Relaxed structures: Fm-3m Pt(111) on Pm-3m LaPb3(110)

10 cells of Pt(111) on 2 of LaPb3(110), with [1-21] along [001]; the film is strained by +2.1% and +0.0% in the plane and −1.3% along its normal. The learned potential PET-MAD placed the film on the substrate, for up to three pairs of terminations. DFT then relaxed up to 6 Å on each side of the interface, with the rest of the substrate held and the rest of the film rigid, and the same atoms of each slab alone.

The interface (La8Pb24Pt60), relaxed in r2SCAN+rVV10:
92
Lattice="4.921 0 0 0 13.9186 0 0 0 40.32" pbc="T T F"
Pb 2.459 1.65 7.386
Pb 2.462 5.309 7.401
Pb 2.459 8.609 7.386
Pb 2.462 12.268 7.401
Pb 0 0.004 8.823
Pb 0 6.963 8.823
La 4.92 3.485 9.163
La 4.92 10.445 9.163
Pb 2.465 1.726 10.777
Pb 2.463 5.241 10.78
Pb 2.465 8.685 10.777
Pb 2.463 12.2 10.78
La 0 0 12.53
Pb 0 3.48 12.53
La 0 6.959 12.53
Pb 0 10.439 12.53
Pb 2.461 1.74 14.27
Pb 2.461 5.22 14.27
Pb 2.461 8.699 14.27
Pb 2.461 12.179 14.27
Pb 0 6.952 15.949
Pb 4.918 13.912 15.948
La 4.905 3.472 16.003
La 0.014 10.432 15.999
Pb 2.423 1.699 17.682
Pb 2.424 5.232 17.682
Pb 2.497 8.663 17.677
Pb 2.496 12.186 17.678
La 0.005 6.948 19.396
La 0.002 13.889 19.393
Pb 4.726 3.456 19.48
Pb 0.174 10.415 19.478
Pt 3.719 2.008 21.663
Pt 1.317 3.433 21.749
Pt 3.714 4.864 21.668
Pt 1.173 8.976 21.663
Pt 3.566 10.393 21.747
Pt 1.178 11.817 21.667
Pt 1.277 0.691 21.767
Pt 1.271 6.177 21.765
Pt 3.588 7.632 21.761
Pt 3.596 13.156 21.757
Pt 2.884 0.658 24.045
Pt 0.4 2.045 24.024
Pt 2.872 3.432 24.01
Pt 0.399 4.819 24.024
Pt 2.881 6.206 24.046
Pt 0.368 7.614 24.012
Pt 2.77 9.013 24.034
Pt 0.308 10.392 23.998
Pt 2.772 11.77 24.034
Pt 0.37 13.17 24.014
Pt 4.439 8.995 26.248
Pt 4.439 11.786 26.249
Pt 4.477 0.649 26.265
Pt 2.017 2.044 26.255
Pt 4.474 3.431 26.256
Pt 2.016 4.818 26.255
Pt 4.476 6.213 26.265
Pt 1.993 7.603 26.255
Pt 1.962 10.391 26.261
Pt 1.995 13.178 26.255
Pt 1.173 0.647 28.461
Pt 3.634 2.039 28.461
Pt 1.173 3.431 28.461
Pt 3.634 4.823 28.461
Pt 1.173 6.215 28.461
Pt 3.634 7.607 28.461
Pt 1.173 8.998 28.461
Pt 3.634 10.39 28.461
Pt 1.173 11.782 28.461
Pt 3.634 13.174 28.461
Pt 2.807 0.648 30.679
Pt 0.346 2.04 30.679
Pt 2.807 3.432 30.679
Pt 0.346 4.824 30.679
Pt 2.807 6.215 30.679
Pt 0.346 7.607 30.679
Pt 2.807 8.999 30.679
Pt 0.346 10.391 30.679
Pt 2.807 11.783 30.679
Pt 0.346 13.175 30.679
Pt 4.44 0.651 32.937
Pt 1.979 2.043 32.937
Pt 4.44 3.435 32.937
Pt 1.979 4.827 32.937
Pt 4.44 6.218 32.937
Pt 1.979 7.61 32.937
Pt 4.44 9.002 32.937
Pt 1.979 10.394 32.937
Pt 4.44 11.786 32.937
Pt 1.979 13.178 32.937

The strained slab of Fm-3m Pt(111) alone (Pt60), relaxed in r2SCAN+rVV10:
60
Lattice="4.921 0 0 0 13.9186 0 0 0 25.6" pbc="T T F"
Pt 1.21 0.646 7.253
Pt 3.671 2.038 7.253
Pt 1.209 3.43 7.253
Pt 3.67 4.823 7.253
Pt 1.21 6.215 7.253
Pt 3.67 7.606 7.253
Pt 1.21 8.998 7.253
Pt 3.671 10.39 7.252
Pt 1.21 11.781 7.253
Pt 3.67 13.174 7.253
Pt 2.832 0.641 9.499
Pt 0.372 2.033 9.499
Pt 2.832 3.425 9.498
Pt 0.371 4.817 9.499
Pt 2.832 6.209 9.499
Pt 0.371 7.601 9.498
Pt 2.83 8.993 9.498
Pt 0.369 10.384 9.499
Pt 2.83 11.776 9.498
Pt 0.371 13.168 9.498
Pt 4.465 0.638 11.706
Pt 2.004 2.03 11.706
Pt 4.465 3.421 11.706
Pt 2.004 4.813 11.706
Pt 4.465 6.205 11.706
Pt 2.003 7.597 11.706
Pt 4.463 8.989 11.706
Pt 2.003 10.381 11.706
Pt 4.463 11.773 11.706
Pt 2.003 13.165 11.706
Pt 1.173 0.636 13.909
Pt 3.634 2.028 13.909
Pt 1.173 3.42 13.909
Pt 3.634 4.812 13.909
Pt 1.173 6.204 13.909
Pt 3.634 7.595 13.909
Pt 1.173 8.987 13.909
Pt 3.634 10.379 13.909
Pt 1.173 11.771 13.909
Pt 3.634 13.163 13.909
Pt 2.806 0.637 16.127
Pt 0.346 2.029 16.127
Pt 2.806 3.42 16.127
Pt 0.346 4.812 16.127
Pt 2.806 6.204 16.127
Pt 0.346 7.596 16.127
Pt 2.806 8.988 16.127
Pt 0.346 10.38 16.127
Pt 2.806 11.772 16.127
Pt 0.346 13.164 16.127
Pt 4.439 0.64 18.385
Pt 1.979 2.031 18.385
Pt 4.439 3.423 18.385
Pt 1.979 4.815 18.385
Pt 4.439 6.207 18.385
Pt 1.979 7.599 18.385
Pt 4.439 8.991 18.385
Pt 1.979 10.383 18.385
Pt 4.439 11.775 18.385
Pt 1.979 13.166 18.385

The interface (La8Pb24Pt60), relaxed in r2SCAN+rVV10:
92
Lattice="4.921 0 0 0 13.9186 0 0 0 40.32" pbc="T T F"
Pb 2.451 1.826 7.09
Pb 2.451 8.785 7.09
Pb 4.913 0.043 8.139
Pb 4.913 7.003 8.139
La 4.917 3.52 8.736
La 4.917 10.479 8.736
Pb 2.464 1.577 10.23
Pb 2.464 8.536 10.23
Pb 2.458 5.215 10.303
Pb 2.458 12.175 10.303
La 4.918 0.023 12.023
La 4.918 6.982 12.023
Pb 0 3.503 12.063
Pb 0 10.462 12.063
Pb 2.461 1.74 13.735
Pb 2.461 5.22 13.735
Pb 2.461 8.699 13.735
Pb 2.461 12.179 13.735
La 4.914 3.482 15.421
La 0.007 10.442 15.42
Pb 4.892 0.048 15.573
Pb 0.022 7.007 15.576
Pb 2.436 5.322 17.018
Pb 2.478 12.284 17.017
Pb 2.444 1.639 17.237
Pb 2.469 8.599 17.239
La 4.603 6.705 19.456
La 0.297 13.687 19.454
Pb 4.478 2.875 19.569
Pb 0.424 9.822 19.59
Pb 2.03 4.525 19.924
Pb 2.869 11.493 19.925
Pt 1.309 0.288 21.938
Pt 3.745 1.634 21.96
Pt 3.784 4.465 22.044
Pt 3.619 7.249 21.951
Pt 1.197 8.599 21.966
Pt 1.121 11.418 22.046
Pt 1.301 2.995 22.083
Pt 1.182 5.911 22.069
Pt 3.623 9.957 22.081
Pt 3.722 12.873 22.07
Pt 2.884 0.297 24.324
Pt 0.424 1.659 24.317
Pt 2.897 3.063 24.321
Pt 0.425 4.455 24.338
Pt 2.872 5.843 24.323
Pt 0.359 7.25 24.32
Pt 2.803 8.623 24.328
Pt 0.369 10.018 24.328
Pt 2.838 11.411 24.329
Pt 0.411 12.814 24.328
Pt 4.493 0.283 26.561
Pt 2.026 1.672 26.555
Pt 4.482 3.063 26.561
Pt 2.022 4.449 26.568
Pt 4.477 5.846 26.563
Pt 2.004 7.233 26.55
Pt 4.456 8.63 26.557
Pt 1.995 10.027 26.569
Pt 4.467 11.418 26.558
Pt 2.022 12.811 26.556
Pt 1.187 0.279 28.766
Pt 3.648 1.671 28.766
Pt 1.187 3.063 28.766
Pt 3.648 4.455 28.766
Pt 1.187 5.847 28.766
Pt 3.648 7.239 28.766
Pt 1.187 8.631 28.766
Pt 3.648 10.023 28.766
Pt 1.187 11.414 28.766
Pt 3.648 12.806 28.766
Pt 2.82 0.28 30.984
Pt 0.36 1.672 30.984
Pt 2.82 3.064 30.984
Pt 0.36 4.456 30.984
Pt 2.82 5.848 30.984
Pt 0.36 7.239 30.984
Pt 2.82 8.631 30.984
Pt 0.36 10.023 30.984
Pt 2.82 11.415 30.984
Pt 0.36 12.807 30.984
Pt 4.453 0.283 33.242
Pt 1.993 1.675 33.242
Pt 4.453 3.067 33.242
Pt 1.993 4.459 33.242
Pt 4.453 5.85 33.242
Pt 1.993 7.242 33.242
Pt 4.453 8.634 33.242
Pt 1.993 10.026 33.242
Pt 4.453 11.418 33.242
Pt 1.993 12.81 33.242

The interface (La8Pb24Pt60), relaxed in r2SCAN+rVV10:
92
Lattice="4.921 0 0 0 13.9186 0 0 0 40.32" pbc="T T F"
Pb 0.01 3.49 7.388
Pb 0.01 10.45 7.388
La 4.917 0.012 7.929
La 4.917 6.972 7.929
Pb 2.457 1.898 9.116
Pb 2.459 5.082 9.122
Pb 2.457 8.858 9.116
Pb 2.459 12.041 9.122
La 4.915 3.482 11.03
La 4.915 10.441 11.03
Pb 0.006 0.003 11.144
Pb 0.006 6.962 11.144
Pb 2.461 1.74 12.724
Pb 2.461 5.22 12.724
Pb 2.461 8.699 12.724
Pb 2.461 12.179 12.724
La 0 0 14.464
Pb 0 3.48 14.464
La 0 6.959 14.464
Pb 0 10.439 14.464
Pb 2.468 1.744 16.131
Pb 2.459 5.222 16.127
Pb 2.457 8.707 16.127
Pb 2.466 12.184 16.132
La 0.008 3.494 17.926
La 0.001 10.456 17.932
Pb 0.082 0.017 18.131
Pb 4.857 6.975 18.123
Pb 2.586 1.727 19.559
Pb 2.352 5.292 19.556
Pb 2.348 8.673 19.557
Pb 2.582 12.244 19.558
Pt 3.618 0.034 21.656
Pt 1.216 4.153 21.746
Pt 1.302 6.993 21.664
Pt 1.218 9.836 21.741
Pt 1.116 1.407 21.783
Pt 3.724 2.863 21.755
Pt 3.805 5.62 21.79
Pt 3.807 8.37 21.788
Pt 3.725 11.126 21.756
Pt 1.118 12.583 21.783
Pt 0.342 0.035 24.033
Pt 2.833 1.426 24.014
Pt 2.872 4.212 24.035
Pt 0.449 5.615 24.031
Pt 2.896 6.996 24.034
Pt 0.449 8.376 24.031
Pt 2.871 9.778 24.034
Pt 2.833 12.564 24.014
Pt 0.394 2.829 24.059
Pt 0.395 11.161 24.058
Pt 2.012 0.036 26.253
Pt 4.473 1.426 26.264
Pt 2.031 2.819 26.265
Pt 4.495 4.219 26.267
Pt 2.043 5.605 26.267
Pt 4.506 6.995 26.265
Pt 2.043 8.386 26.267
Pt 4.495 9.772 26.266
Pt 2.031 11.171 26.265
Pt 4.472 12.564 26.264
Pt 3.667 0.036 28.47
Pt 1.207 1.428 28.47
Pt 3.667 2.82 28.47
Pt 1.207 4.211 28.47
Pt 3.667 5.603 28.47
Pt 1.207 6.995 28.47
Pt 3.667 8.387 28.47
Pt 1.207 9.779 28.47
Pt 3.667 11.171 28.47
Pt 1.207 12.562 28.47
Pt 0.379 0.036 30.687
Pt 2.84 1.428 30.687
Pt 0.379 2.82 30.687
Pt 2.84 4.212 30.687
Pt 0.379 5.604 30.687
Pt 2.84 6.996 30.687
Pt 0.379 8.387 30.687
Pt 2.84 9.779 30.687
Pt 0.379 11.171 30.687
Pt 2.84 12.563 30.687
Pt 2.013 0.039 32.946
Pt 4.473 1.431 32.946
Pt 2.013 2.823 32.946
Pt 4.473 4.215 32.946
Pt 2.013 5.607 32.946
Pt 4.473 6.999 32.946
Pt 2.013 8.39 32.946
Pt 4.473 9.782 32.946
Pt 2.013 11.174 32.946
Pt 4.473 12.566 32.946
